Relaxed structures from a DFT study of the reaction O-AlEt2* + H2O → O-AlEt(OH)* + C2H6 (co-reactant's ligand exchange; following O-H* + AlEt3 → O-AlEt2* + C2H6; the grafted Al is bonded to one O and one OH of the surface) on amorphous InGaZnO4 with 6.9 OH per nm²

They can include metastable forms and reference structures, such as a clean host or a free molecule. Learned potentials proposed many of the starting structures, and made any amorphous part.

A slab (AlC4Ga12H25In12O56Zn12), relaxed in r2SCAN+rVV10 with the first 49 atoms held:
122
Lattice="10.829 0 0 0.3179 10.7511 0 0 0 27.5" pbc="T T F"
H 6.159 1.301 6.038
H 9.985 6.903 6
O 6.706 1.677 6.732
H 1.832 8.44 6.737
O 10.09 6.826 6.95
O 8.868 9.608 7.05
H 6.772 5.285 7.134
O 2.513 8.651 7.381
H 3.297 10.146 7.561
Zn 3.717 7.121 7.902
Zn 6.086 3.032 8.03
O 6.423 4.947 7.963
O 2.601 5.678 8.016
In 7.698 0.346 8.124
Zn 0.766 6.134 8.088
Ga 9.493 8.29 8.071
O 3.888 10.652 8.162
O 5.386 7.717 8.442
O 4.489 2.702 9.114
O 0.259 7.92 9.051
O 1.716 3.176 9.243
Zn 1.709 9.127 9.236
Ga 4.83 9.322 9.173
O 7.258 2.042 9.269
In 2.622 1.39 9.402
H 9.552 5.044 9.396
O 10.501 5.272 9.447
O 8.415 7.617 9.45
O 6.345 10.305 9.376
In 3.377 4.463 9.578
In 6.727 6.307 9.645
O 9.246 10.39 9.787
O 0.994 0.127 9.881
O 3.435 8.628 10.243
In 5.629 1.426 10.6
O 8.09 4.944 10.619
O 4.987 5.459 10.582
Ga 10.218 0.599 10.681
O 9.913 2.411 10.734
Zn 8.079 2.971 10.749
In 10.23 7.105 10.838
In 7.68 9.351 10.783
In 0.573 3.853 10.89
O 3.678 0.929 11.12
O 2.184 5.177 11.183
Zn 4.381 7.154 11.381
O 6.286 7.765 11.385
O 6.467 2.804 11.964
Zn 2.419 8.978 11.968
O 0.556 8.519 11.875
O 6.565 0.075 11.977
O 10.418 5.55 12.211
O 1.532 2.341 12.267
Zn 5.686 4.577 12.272
Ga 8.695 4.981 12.437
O 8.76 8.325 12.449
O 9.988 0.359 12.531
Ga 2.921 1.211 12.844
O 3.253 7.341 12.869
Ga 7.114 7.542 13.085
Ga 10.266 9.355 13.07
O 8.941 3.302 13.16
O 7.185 5.717 13.197
In 2.273 5.452 13.276
O 2.933 10.172 13.349
In 6.468 1.266 13.605
In 10.764 2.151 13.607
O 4.238 4.648 13.581
O 4.385 1.719 13.907
O 5.942 8.495 14.109
Zn 4.056 8.607 14.105
O 0.99 4.105 14.524
Ga 4.745 3.361 14.768
O 1.256 6.651 14.818
O 10.732 9.623 14.839
O 1.487 1.306 14.86
O 6.58 2.975 14.933
Ga 8.357 3.39 14.948
O 7.297 0.009 15.074
Zn 1.853 10.183 15.162
H 1.841 7.246 15.327
O 9.578 2.1 15.434
O 9.082 5.003 15.392
O 8.191 7.912 15.513
Ga 6.845 9.176 15.566
Ga 10.955 5.394 15.722
Zn 9.068 0.335 15.755
O 3.01 8.669 15.75
In 1.833 2.848 16.124
Zn 10.091 8.407 16.159
O 3.839 3.509 16.325
H 3.7 8.836 16.417
Ga 8.376 6.332 16.481
O 10.182 6.706 16.931
O 5.658 9.12 16.944
H 5.733 1.083 16.967
O 0.692 4.278 17.145
O 9.78 10.018 17.355
O 7.008 5.77 17.471
H 5.728 9.919 17.482
O 1.533 10.309 17.47
H 7.215 3.077 17.648
H 6.369 6.472 17.636
H 0.551 10.284 17.641
H 1.863 9.442 17.734
C 5.692 1.543 17.965
O 2.537 2.004 17.976
Al 4.184 2.828 17.982
H 0.832 4.618 18.032
H 2.281 1.082 18.101
H 7.906 1.525 18.124
H 9.142 10.003 18.074
C 7.048 2.194 18.272
H 5.503 0.734 18.689
H 3.365 4.949 19.174
H 7.095 2.548 19.305
H 5.102 4.816 19.273
C 4.177 4.231 19.358
C 4.054 3.667 20.781
H 3.122 3.108 20.912
H 4.87 2.974 21.007
H 4.075 4.441 21.555

A slab (AlC4Ga12H25In12O56Zn12), relaxed in r2SCAN+rVV10 with the first 49 atoms held:
122
Lattice="10.829 0 0 0.3179 10.7511 0 0 0 27.5" pbc="T T F"
H 6.159 1.301 6.038
H 9.985 6.903 6
O 6.706 1.677 6.732
H 1.832 8.44 6.737
O 10.09 6.826 6.95
O 8.868 9.608 7.05
H 6.772 5.285 7.134
O 2.513 8.651 7.381
H 3.297 10.146 7.561
Zn 3.717 7.121 7.902
Zn 6.086 3.032 8.03
O 6.423 4.947 7.963
O 2.601 5.678 8.016
In 7.698 0.346 8.124
Zn 0.766 6.134 8.088
Ga 9.493 8.29 8.071
O 3.888 10.652 8.162
O 5.386 7.717 8.442
O 4.489 2.702 9.114
O 0.259 7.92 9.051
O 1.716 3.176 9.243
Zn 1.709 9.127 9.236
Ga 4.83 9.322 9.173
O 7.258 2.042 9.269
In 2.622 1.39 9.402
H 9.552 5.044 9.396
O 10.501 5.272 9.447
O 8.415 7.617 9.45
O 6.345 10.305 9.376
In 3.377 4.463 9.578
In 6.727 6.307 9.645
O 9.246 10.39 9.787
O 0.994 0.127 9.881
O 3.435 8.628 10.243
In 5.629 1.426 10.6
O 8.09 4.944 10.619
O 4.987 5.459 10.582
Ga 10.218 0.599 10.681
O 9.913 2.411 10.734
Zn 8.079 2.971 10.749
In 10.23 7.105 10.838
In 7.68 9.351 10.783
In 0.573 3.853 10.89
O 3.678 0.929 11.12
O 2.184 5.177 11.183
Zn 4.381 7.154 11.381
O 6.286 7.765 11.385
O 6.467 2.804 11.964
Zn 2.419 8.978 11.968
O 0.56 8.517 11.872
O 6.575 0.081 11.974
O 10.42 5.555 12.215
O 1.527 2.344 12.274
Zn 5.689 4.578 12.269
Ga 8.693 4.991 12.431
O 8.767 8.326 12.434
O 9.987 0.359 12.528
Ga 2.91 1.205 12.836
O 3.247 7.34 12.871
Ga 7.123 7.556 13.1
Ga 10.267 9.355 13.061
O 8.951 3.317 13.157
O 7.187 5.725 13.202
In 2.261 5.456 13.276
O 2.915 10.175 13.352
In 6.437 1.239 13.617
In 10.757 2.141 13.611
O 4.226 4.647 13.566
O 4.366 1.713 13.906
O 5.934 8.547 14.071
Zn 4.049 8.601 14.112
O 0.971 4.104 14.537
Ga 4.727 3.359 14.748
O 1.255 6.642 14.838
O 10.725 9.629 14.829
O 1.473 1.31 14.874
O 6.561 2.974 14.918
Ga 8.341 3.369 14.927
O 7.553 10.748 15.115
Zn 1.845 10.187 15.17
H 1.841 7.238 15.344
O 9.547 2.071 15.417
O 8.193 7.884 15.401
O 9.055 4.961 15.455
Ga 6.823 9.137 15.586
Ga 10.946 5.382 15.738
Zn 9.021 0.317 15.757
O 3.015 8.687 15.761
In 1.835 2.847 16.132
Zn 10.087 8.403 16.126
O 3.837 3.524 16.314
Ga 8.365 6.356 16.448
H 3.707 8.844 16.431
O 10.166 6.711 16.919
O 5.703 8.976 17.001
H 5.892 1.127 17.074
O 0.685 4.268 17.168
O 9.72 9.987 17.345
H 5.855 8.096 17.382
H 7.204 3.289 17.459
O 6.901 6.253 17.47
O 1.486 10.311 17.47
H 0.509 10.274 17.649
H 1.833 9.455 17.749
C 5.807 1.698 18.006
O 2.576 1.994 17.971
Al 4.203 2.848 17.97
H 0.882 4.625 18.037
H 6.797 5.451 17.99
H 9.048 9.946 18.031
H 2.327 1.072 18.104
H 8.013 1.908 18.18
C 7.094 2.508 18.223
H 5.722 0.938 18.794
H 7.097 3.015 19.194
H 3.2 4.891 19.157
H 4.928 5.008 19.198
C 4.107 4.289 19.317
C 4.112 3.743 20.753
H 3.266 3.072 20.926
H 5.017 3.161 20.955
H 4.062 4.527 21.515

A slab (AlC4Ga12H25In12O56Zn12), relaxed in r2SCAN+rVV10 with the first 49 atoms held:
122
Lattice="10.829 0 0 0.3179 10.7511 0 0 0 27.5" pbc="T T F"
H 6.159 1.301 6.038
H 9.985 6.903 6
O 6.706 1.677 6.732
H 1.832 8.44 6.737
O 10.09 6.826 6.95
O 8.868 9.608 7.05
H 6.772 5.285 7.134
O 2.513 8.651 7.381
H 3.297 10.146 7.561
Zn 3.717 7.121 7.902
Zn 6.086 3.032 8.03
O 6.423 4.947 7.963
O 2.601 5.678 8.016
In 7.698 0.346 8.124
Zn 0.766 6.134 8.088
Ga 9.493 8.29 8.071
O 3.888 10.652 8.162
O 5.386 7.717 8.442
O 4.489 2.702 9.114
O 0.259 7.92 9.051
O 1.716 3.176 9.243
Zn 1.709 9.127 9.236
Ga 4.83 9.322 9.173
O 7.258 2.042 9.269
In 2.622 1.39 9.402
H 9.552 5.044 9.396
O 10.501 5.272 9.447
O 8.415 7.617 9.45
O 6.345 10.305 9.376
In 3.377 4.463 9.578
In 6.727 6.307 9.645
O 9.246 10.39 9.787
O 0.994 0.127 9.881
O 3.435 8.628 10.243
In 5.629 1.426 10.6
O 8.09 4.944 10.619
O 4.987 5.459 10.582
Ga 10.218 0.599 10.681
O 9.913 2.411 10.734
Zn 8.079 2.971 10.749
In 10.23 7.105 10.838
In 7.68 9.351 10.783
In 0.573 3.853 10.89
O 3.678 0.929 11.12
O 2.184 5.177 11.183
Zn 4.381 7.154 11.381
O 6.286 7.765 11.385
O 6.467 2.804 11.964
Zn 2.419 8.978 11.968
O 0.562 8.516 11.873
O 6.585 0.088 11.974
O 10.416 5.548 12.213
O 1.529 2.349 12.275
Zn 5.678 4.581 12.277
Ga 8.684 4.999 12.427
O 8.766 8.319 12.404
O 9.994 0.359 12.526
Ga 2.919 1.22 12.819
O 3.256 7.345 12.888
Ga 10.244 9.348 13.05
O 8.925 3.308 13.135
Ga 7.131 7.563 13.126
O 7.17 5.723 13.195
In 2.25 5.454 13.277
O 2.939 10.184 13.328
In 6.454 1.256 13.612
In 10.751 2.155 13.61
O 4.213 4.638 13.58
O 4.38 1.705 13.883
O 5.912 8.57 14.073
Zn 4.035 8.594 14.167
O 0.957 4.085 14.541
Ga 4.672 3.335 14.759
O 1.221 6.628 14.805
O 10.715 9.617 14.805
O 1.434 1.31 14.885
Ga 8.332 3.383 14.901
O 6.542 2.98 14.995
Zn 1.785 10.195 14.99
O 7.269 0.044 15.116
O 8.211 7.891 15.236
H 1.766 7.275 15.296
O 9.535 2.101 15.418
O 9.031 4.981 15.402
Ga 6.882 9.167 15.533
Ga 10.918 5.377 15.715
O 2.836 8.716 15.726
Zn 9.054 0.349 15.828
In 1.777 2.827 16.191
Zn 10.16 8.43 16.184
O 3.793 3.396 16.329
Ga 8.346 6.407 16.353
H 3.337 8.827 16.544
H 6.406 3.335 16.84
O 10.128 6.712 16.882
H 5.089 0.629 17.015
O 5.878 8.778 16.992
O 0.633 4.3 17.177
O 9.824 9.986 17.311
O 6.906 6.147 17.389
H 6.396 6.976 17.452
H 5.734 9.551 17.557
O 6.091 3.67 17.699
H 6.255 4.65 17.675
H 7.334 1.379 17.806
O 2.491 1.91 17.939
Al 4.283 2.782 18.024
H 0.845 4.723 18.014
C 5.196 0.996 18.05
H 9.245 9.976 18.077
C 6.654 0.884 18.506
H 7.317 10.596 18.617
H 4.557 0.344 18.662
H 1.954 1.931 18.735
H 3.865 5.033 19.142
H 6.809 1.368 19.473
C 3.921 4.01 19.546
H 1.759 3.816 19.879
H 4.821 4.025 20.175
C 2.702 3.756 20.438
H 2.732 2.759 20.889
H 2.61 4.469 21.264

A slab (AlC4Ga12H25In12O56Zn12), relaxed in r2SCAN+rVV10 with the first 49 atoms held:
122
Lattice="10.829 0 0 0.3179 10.7511 0 0 0 27.5" pbc="T T F"
H 6.159 1.301 6.038
H 9.985 6.903 6
O 6.706 1.677 6.732
H 1.832 8.44 6.737
O 10.09 6.826 6.95
O 8.868 9.608 7.05
H 6.772 5.285 7.134
O 2.513 8.651 7.381
H 3.297 10.146 7.561
Zn 3.717 7.121 7.902
Zn 6.086 3.032 8.03
O 6.423 4.947 7.963
O 2.601 5.678 8.016
In 7.698 0.346 8.124
Zn 0.766 6.134 8.088
Ga 9.493 8.29 8.071
O 3.888 10.652 8.162
O 5.386 7.717 8.442
O 4.489 2.702 9.114
O 0.259 7.92 9.051
O 1.716 3.176 9.243
Zn 1.709 9.127 9.236
Ga 4.83 9.322 9.173
O 7.258 2.042 9.269
In 2.622 1.39 9.402
H 9.552 5.044 9.396
O 10.501 5.272 9.447
O 8.415 7.617 9.45
O 6.345 10.305 9.376
In 3.377 4.463 9.578
In 6.727 6.307 9.645
O 9.246 10.39 9.787
O 0.994 0.127 9.881
O 3.435 8.628 10.243
In 5.629 1.426 10.6
O 8.09 4.944 10.619
O 4.987 5.459 10.582
Ga 10.218 0.599 10.681
O 9.913 2.411 10.734
Zn 8.079 2.971 10.749
In 10.23 7.105 10.838
In 7.68 9.351 10.783
In 0.573 3.853 10.89
O 3.678 0.929 11.12
O 2.184 5.177 11.183
Zn 4.381 7.154 11.381
O 6.286 7.765 11.385
O 6.467 2.804 11.964
Zn 2.419 8.978 11.968
O 0.56 8.515 11.876
O 6.57 0.077 11.975
O 10.413 5.545 12.208
O 1.526 2.335 12.256
Zn 5.683 4.582 12.268
Ga 8.688 4.982 12.435
O 8.766 8.322 12.423
O 9.981 0.355 12.526
Ga 2.912 1.202 12.844
O 3.261 7.348 12.873
Ga 7.128 7.55 13.106
Ga 10.259 9.348 13.062
O 8.934 3.298 13.157
O 7.177 5.717 13.195
In 2.263 5.474 13.264
O 2.928 10.169 13.359
In 6.462 1.252 13.606
In 10.751 2.139 13.586
O 4.225 4.647 13.58
O 4.385 1.711 13.898
O 5.939 8.531 14.107
Zn 4.061 8.614 14.128
O 0.956 4.111 14.501
Ga 4.745 3.35 14.743
O 1.509 1.328 14.834
O 1.197 6.649 14.765
O 10.708 9.643 14.825
Ga 8.349 3.371 14.938
O 6.572 2.96 14.95
O 7.286 0.022 15.095
H 1.77 7.299 15.237
Zn 1.815 10.196 15.174
O 8.237 7.877 15.327
O 9.586 2.096 15.438
O 9.055 4.977 15.411
Ga 6.903 9.152 15.555
Ga 10.92 5.406 15.692
O 2.864 8.573 15.652
Zn 9.072 0.327 15.755
In 1.806 2.893 16.069
Zn 10.12 8.404 16.143
O 3.817 3.465 16.3
Ga 8.347 6.361 16.421
H 3.266 8.622 16.526
O 10.151 6.705 16.907
H 5.58 0.972 17.122
O 5.937 8.89 17.063
O 0.701 4.321 17.156
O 9.757 9.989 17.34
O 1.578 10.372 17.346
O 6.937 5.98 17.435
H 6.409 6.783 17.555
H 5.903 9.654 17.646
H 0.633 10.367 17.615
H 1.689 0.421 17.711
H 0.993 4.803 17.935
C 5.602 1.571 18.044
O 2.468 2.016 18.02
H 6.563 2.102 18.002
Al 4.147 2.898 17.979
H 9.099 9.912 18.035
H 1.934 2.318 18.763
H 3.785 5.282 18.803
H 4.645 0.077 19.334
C 5.568 0.665 19.284
C 3.973 4.334 19.326
H 6.722 10.706 19.339
H 4.944 4.483 19.812
H 1.887 4.068 19.982
H 5.611 1.25 20.207
C 2.9 4.124 20.404
H 3.056 3.196 20.962
H 2.867 4.932 21.141

A slab (AlC4Ga12H23In12O55Zn12), relaxed in r2SCAN+rVV10 with the first 49 atoms held:
119
Lattice="10.829 0 0 0.3179 10.7511 0 0 0 27.5" pbc="T T F"
H 6.159 1.301 6.038
H 9.985 6.903 6
O 6.706 1.677 6.732
H 1.832 8.44 6.737
O 10.09 6.826 6.95
O 8.868 9.608 7.05
H 6.772 5.285 7.134
O 2.513 8.651 7.381
H 3.297 10.146 7.561
Zn 3.717 7.121 7.902
Zn 6.086 3.032 8.03
O 6.423 4.947 7.963
O 2.601 5.678 8.016
In 7.698 0.346 8.124
Zn 0.766 6.134 8.088
Ga 9.493 8.29 8.071
O 3.888 10.652 8.162
O 5.386 7.717 8.442
O 4.489 2.702 9.114
O 0.259 7.92 9.051
O 1.716 3.176 9.243
Zn 1.709 9.127 9.236
Ga 4.83 9.322 9.173
O 7.258 2.042 9.269
In 2.622 1.39 9.402
H 9.552 5.044 9.396
O 10.501 5.272 9.447
O 8.415 7.617 9.45
O 6.345 10.305 9.376
In 3.377 4.463 9.578
In 6.727 6.307 9.645
O 9.246 10.39 9.787
O 0.994 0.127 9.881
O 3.435 8.628 10.243
In 5.629 1.426 10.6
O 8.09 4.944 10.619
O 4.987 5.459 10.582
Ga 10.218 0.599 10.681
O 9.913 2.411 10.734
Zn 8.079 2.971 10.749
In 10.23 7.105 10.838
In 7.68 9.351 10.783
In 0.573 3.853 10.89
O 3.678 0.929 11.12
O 2.184 5.177 11.183
Zn 4.381 7.154 11.381
O 6.286 7.765 11.385
O 6.467 2.804 11.964
Zn 2.419 8.978 11.968
O 0.553 8.517 11.881
O 6.561 0.074 11.977
O 10.419 5.547 12.209
O 1.528 2.34 12.284
Zn 5.688 4.578 12.274
Ga 8.693 4.987 12.439
O 8.751 8.317 12.442
O 9.991 0.352 12.53
Ga 2.934 1.224 12.825
O 3.267 7.356 12.888
Ga 7.102 7.548 13.091
Ga 10.241 9.346 13.073
O 8.93 3.304 13.155
O 7.18 5.721 13.195
In 2.274 5.457 13.278
O 2.951 10.185 13.327
In 6.479 1.266 13.607
In 10.745 2.15 13.614
O 4.233 4.648 13.579
O 4.384 1.718 13.902
O 5.942 8.501 14.13
Zn 4.056 8.603 14.164
O 0.987 4.09 14.532
Ga 4.737 3.357 14.76
O 1.269 6.621 14.827
O 10.724 9.594 14.829
O 1.427 1.288 14.908
O 6.568 2.985 14.928
Ga 8.344 3.403 14.946
Zn 1.797 10.165 14.996
O 7.325 0.026 15.069
H 1.806 7.267 15.326
O 9.561 2.118 15.435
O 9.077 5.015 15.375
O 8.224 7.941 15.513
Ga 6.874 9.195 15.575
Ga 10.949 5.381 15.724
O 2.891 8.728 15.745
Zn 9.082 0.355 15.823
In 1.816 2.837 16.136
O 3.823 3.477 16.319
Zn 10.137 8.436 16.255
Ga 8.385 6.356 16.464
H 3.474 8.903 16.499
O 10.191 6.688 16.933
O 5.677 9.142 16.94
H 5.812 1.142 16.984
O 0.668 4.253 17.173
O 9.888 10.044 17.349
O 6.995 5.809 17.436
H 5.735 9.937 17.483
H 7.281 3.159 17.634
H 6.374 6.528 17.601
O 2.622 1.889 17.922
C 5.765 1.619 17.973
Al 4.212 2.846 17.976
H 0.893 4.676 18.005
H 7.976 1.614 18.138
H 9.324 10.033 18.125
C 7.116 2.285 18.272
H 5.587 0.815 18.704
H 2.089 1.684 18.693
H 3.282 4.934 19.163
H 7.159 2.656 19.299
H 5.013 4.836 19.331
C 4.099 4.229 19.372
C 3.935 3.654 20.787
H 3.008 3.078 20.889
H 4.754 2.974 21.039
H 3.911 4.423 21.565

A slab (AlC2Ga12H19In12O56Zn12), relaxed in r2SCAN+rVV10 with the first 49 atoms held:
114
Lattice="10.829 0 0 0.3179 10.7511 0 0 0 27.5" pbc="T T F"
H 6.159 1.301 6.038
H 9.985 6.903 6
O 6.706 1.677 6.732
H 1.832 8.44 6.737
O 10.09 6.826 6.95
O 8.868 9.608 7.05
H 6.772 5.285 7.134
O 2.513 8.651 7.381
H 3.297 10.146 7.561
Zn 3.717 7.121 7.902
Zn 6.086 3.032 8.03
O 6.423 4.947 7.963
O 2.601 5.678 8.016
In 7.698 0.346 8.124
Zn 0.766 6.134 8.088
Ga 9.493 8.29 8.071
O 3.888 10.652 8.162
O 5.386 7.717 8.442
O 4.489 2.702 9.114
O 0.259 7.92 9.051
O 1.716 3.176 9.243
Zn 1.709 9.127 9.236
Ga 4.83 9.322 9.173
O 7.258 2.042 9.269
In 2.622 1.39 9.402
H 9.552 5.044 9.396
O 10.501 5.272 9.447
O 8.415 7.617 9.45
O 6.345 10.305 9.376
In 3.377 4.463 9.578
In 6.727 6.307 9.645
O 9.246 10.39 9.787
O 0.994 0.127 9.881
O 3.435 8.628 10.243
In 5.629 1.426 10.6
O 8.09 4.944 10.619
O 4.987 5.459 10.582
Ga 10.218 0.599 10.681
O 9.913 2.411 10.734
Zn 8.079 2.971 10.749
In 10.23 7.105 10.838
In 7.68 9.351 10.783
In 0.573 3.853 10.89
O 3.678 0.929 11.12
O 2.184 5.177 11.183
Zn 4.381 7.154 11.381
O 6.286 7.765 11.385
O 6.467 2.804 11.964
Zn 2.419 8.978 11.968
O 0.551 8.517 11.883
O 6.563 0.073 11.978
O 10.419 5.546 12.206
O 1.523 2.337 12.274
Zn 5.688 4.577 12.271
Ga 8.694 4.992 12.439
O 9.983 0.348 12.531
O 8.745 8.311 12.461
Ga 2.928 1.221 12.824
O 3.279 7.362 12.891
Ga 7.085 7.544 13.079
Ga 10.241 9.341 13.08
O 8.917 3.308 13.157
O 7.178 5.721 13.195
In 2.286 5.463 13.277
O 2.956 10.183 13.323
In 6.492 1.263 13.611
In 10.734 2.157 13.601
O 4.245 4.654 13.59
O 4.395 1.723 13.877
O 5.966 8.478 14.158
Zn 4.071 8.612 14.176
O 0.992 4.095 14.516
Ga 4.738 3.348 14.755
O 1.301 6.62 14.833
O 10.711 9.575 14.839
O 1.413 1.279 14.877
O 6.575 2.967 14.974
Ga 8.349 3.434 14.953
Zn 1.798 10.155 15.002
O 7.33 0.038 15.091
O 9.092 5.057 15.349
H 1.827 7.276 15.333
O 9.56 2.138 15.44
Ga 6.813 9.233 15.637
Ga 10.967 5.394 15.717
Zn 9.118 0.344 15.782
O 8.174 8.005 15.783
O 2.9 8.74 15.753
In 1.795 2.823 16.116
O 3.818 3.42 16.318
Zn 10.126 8.471 16.341
H 3.543 8.98 16.448
Ga 8.418 6.34 16.538
H 6.154 1.514 16.843
O 5.474 9.403 16.835
O 10.234 6.691 16.943
O 0.68 4.248 17.164
H 5.493 10.325 17.177
O 9.993 10.131 17.364
O 5.452 1.306 17.467
O 7.119 5.563 17.483
O 2.611 1.751 17.833
Al 4.268 2.531 17.828
H 6.452 6.184 17.792
H 0.971 4.68 17.974
H 9.425 10.15 18.138
H 2.115 1.448 18.595
H 3.304 5.368 18.574
H 5.48 4.215 19.253
C 4.507 3.72 19.362
C 3.401 4.778 19.491
H 2.427 4.313 19.686
H 4.582 3.15 20.296
H 3.575 5.484 20.308

A slab (AlC2Ga12H19In12O56Zn12), relaxed in r2SCAN+rVV10 with the first 49 atoms held:
114
Lattice="10.829 0 0 0.3179 10.7511 0 0 0 27.5" pbc="T T F"
H 6.159 1.301 6.038
H 9.985 6.903 6
O 6.706 1.677 6.732
H 1.832 8.44 6.737
O 10.09 6.826 6.95
O 8.868 9.608 7.05
H 6.772 5.285 7.134
O 2.513 8.651 7.381
H 3.297 10.146 7.561
Zn 3.717 7.121 7.902
Zn 6.086 3.032 8.03
O 6.423 4.947 7.963
O 2.601 5.678 8.016
In 7.698 0.346 8.124
Zn 0.766 6.134 8.088
Ga 9.493 8.29 8.071
O 3.888 10.652 8.162
O 5.386 7.717 8.442
O 4.489 2.702 9.114
O 0.259 7.92 9.051
O 1.716 3.176 9.243
Zn 1.709 9.127 9.236
Ga 4.83 9.322 9.173
O 7.258 2.042 9.269
In 2.622 1.39 9.402
H 9.552 5.044 9.396
O 10.501 5.272 9.447
O 8.415 7.617 9.45
O 6.345 10.305 9.376
In 3.377 4.463 9.578
In 6.727 6.307 9.645
O 9.246 10.39 9.787
O 0.994 0.127 9.881
O 3.435 8.628 10.243
In 5.629 1.426 10.6
O 8.09 4.944 10.619
O 4.987 5.459 10.582
Ga 10.218 0.599 10.681
O 9.913 2.411 10.734
Zn 8.079 2.971 10.749
In 10.23 7.105 10.838
In 7.68 9.351 10.783
In 0.573 3.853 10.89
O 3.678 0.929 11.12
O 2.184 5.177 11.183
Zn 4.381 7.154 11.381
O 6.286 7.765 11.385
O 6.467 2.804 11.964
Zn 2.419 8.978 11.968
O 0.55 8.518 11.882
O 6.56 0.072 11.979
O 10.42 5.546 12.206
O 1.522 2.336 12.279
Zn 5.689 4.576 12.27
Ga 8.695 4.992 12.44
O 9.985 0.348 12.532
O 8.743 8.31 12.464
Ga 2.93 1.221 12.823
O 3.281 7.365 12.891
Ga 7.081 7.542 13.075
Ga 10.24 9.341 13.08
O 8.917 3.306 13.155
O 7.177 5.719 13.193
In 2.288 5.464 13.276
O 2.951 10.186 13.325
In 6.491 1.262 13.614
In 10.735 2.158 13.608
O 4.246 4.656 13.586
O 4.391 1.725 13.881
O 5.968 8.468 14.165
Zn 4.07 8.616 14.18
O 1.002 4.094 14.519
Ga 4.737 3.352 14.755
O 1.289 6.629 14.817
O 10.703 9.569 14.842
O 1.402 1.277 14.897
O 6.574 2.97 14.97
Ga 8.347 3.442 14.95
Zn 1.79 10.152 15.001
O 7.331 0.032 15.09
O 9.094 5.072 15.322
H 1.819 7.277 15.322
O 9.55 2.143 15.441
Ga 6.802 9.236 15.645
Ga 10.966 5.398 15.703
Zn 9.117 0.345 15.781
O 8.159 8.013 15.841
O 2.892 8.737 15.751
In 1.804 2.825 16.124
O 3.821 3.447 16.321
Zn 10.12 8.473 16.355
H 3.54 8.983 16.44
Ga 8.42 6.33 16.54
H 6.166 1.525 16.841
O 5.438 9.431 16.811
O 10.235 6.687 16.944
O 0.665 4.246 17.147
H 5.464 10.358 17.144
O 5.443 1.315 17.44
O 10.014 10.143 17.365
O 7.157 5.47 17.463
Al 4.291 2.565 17.827
H 6.473 6.04 17.824
O 2.629 1.804 17.86
H 0.835 4.649 18.002
H 9.459 10.172 18.147
H 2.162 1.389 18.585
H 5.621 4.114 19.31
C 4.623 3.67 19.406
H 3.927 4.519 19.423
C 4.531 2.901 20.733
H 5.234 2.065 20.759
H 3.532 2.481 20.89
H 4.747 3.53 21.602

A slab (AlC2Ga12H19In12O56Zn12), relaxed in r2SCAN+rVV10 with the first 49 atoms held:
114
Lattice="10.829 0 0 0.3179 10.7511 0 0 0 27.5" pbc="T T F"
H 6.159 1.301 6.038
H 9.985 6.903 6
O 6.706 1.677 6.732
H 1.832 8.44 6.737
O 10.09 6.826 6.95
O 8.868 9.608 7.05
H 6.772 5.285 7.134
O 2.513 8.651 7.381
H 3.297 10.146 7.561
Zn 3.717 7.121 7.902
Zn 6.086 3.032 8.03
O 6.423 4.947 7.963
O 2.601 5.678 8.016
In 7.698 0.346 8.124
Zn 0.766 6.134 8.088
Ga 9.493 8.29 8.071
O 3.888 10.652 8.162
O 5.386 7.717 8.442
O 4.489 2.702 9.114
O 0.259 7.92 9.051
O 1.716 3.176 9.243
Zn 1.709 9.127 9.236
Ga 4.83 9.322 9.173
O 7.258 2.042 9.269
In 2.622 1.39 9.402
H 9.552 5.044 9.396
O 10.501 5.272 9.447
O 8.415 7.617 9.45
O 6.345 10.305 9.376
In 3.377 4.463 9.578
In 6.727 6.307 9.645
O 9.246 10.39 9.787
O 0.994 0.127 9.881
O 3.435 8.628 10.243
In 5.629 1.426 10.6
O 8.09 4.944 10.619
O 4.987 5.459 10.582
Ga 10.218 0.599 10.681
O 9.913 2.411 10.734
Zn 8.079 2.971 10.749
In 10.23 7.105 10.838
In 7.68 9.351 10.783
In 0.573 3.853 10.89
O 3.678 0.929 11.12
O 2.184 5.177 11.183
Zn 4.381 7.154 11.381
O 6.286 7.765 11.385
O 6.467 2.804 11.964
Zn 2.419 8.978 11.968
O 0.549 8.519 11.882
O 6.559 0.071 11.979
O 10.42 5.546 12.204
O 1.522 2.334 12.278
Zn 5.688 4.575 12.271
Ga 8.695 4.992 12.44
O 9.983 0.348 12.531
O 8.742 8.309 12.466
Ga 2.93 1.221 12.823
O 3.283 7.366 12.892
Ga 7.079 7.54 13.073
Ga 10.239 9.34 13.083
O 8.916 3.305 13.154
O 7.176 5.718 13.193
In 2.291 5.465 13.276
O 2.953 10.185 13.325
In 6.492 1.263 13.613
In 10.733 2.158 13.606
O 4.247 4.656 13.589
O 4.392 1.726 13.882
O 5.97 8.46 14.171
Zn 4.072 8.616 14.182
O 1.003 4.094 14.516
Ga 4.739 3.352 14.758
O 1.288 6.631 14.813
O 10.699 9.568 14.845
O 1.398 1.276 14.894
O 6.575 2.97 14.971
Ga 8.347 3.446 14.951
Zn 1.788 10.151 15.003
O 7.335 0.029 15.084
O 9.095 5.08 15.31
H 1.817 7.279 15.319
O 9.55 2.146 15.441
Ga 6.799 9.24 15.649
Ga 10.967 5.399 15.698
O 2.888 8.734 15.75
Zn 9.119 0.347 15.779
O 8.153 8.022 15.878
In 1.803 2.824 16.12
O 3.82 3.445 16.322
Zn 10.117 8.479 16.369
H 3.534 8.985 16.439
Ga 8.422 6.328 16.541
H 6.164 1.55 16.833
O 5.423 9.454 16.798
O 10.236 6.686 16.943
O 0.666 4.248 17.144
H 5.456 10.379 17.133
O 5.451 1.333 17.442
O 7.164 5.43 17.435
O 10.016 10.153 17.369
Al 4.283 2.564 17.836
O 2.625 1.79 17.852
H 6.512 5.979 17.879
H 0.829 4.655 17.998
H 9.455 10.185 18.148
H 2.138 1.473 18.613
H 4.468 4.726 19.148
C 4.608 3.672 19.423
H 6.788 3.725 19.357
C 5.992 3.484 20.064
H 3.828 3.479 20.173
H 6.147 2.45 20.381
H 6.133 4.119 20.944
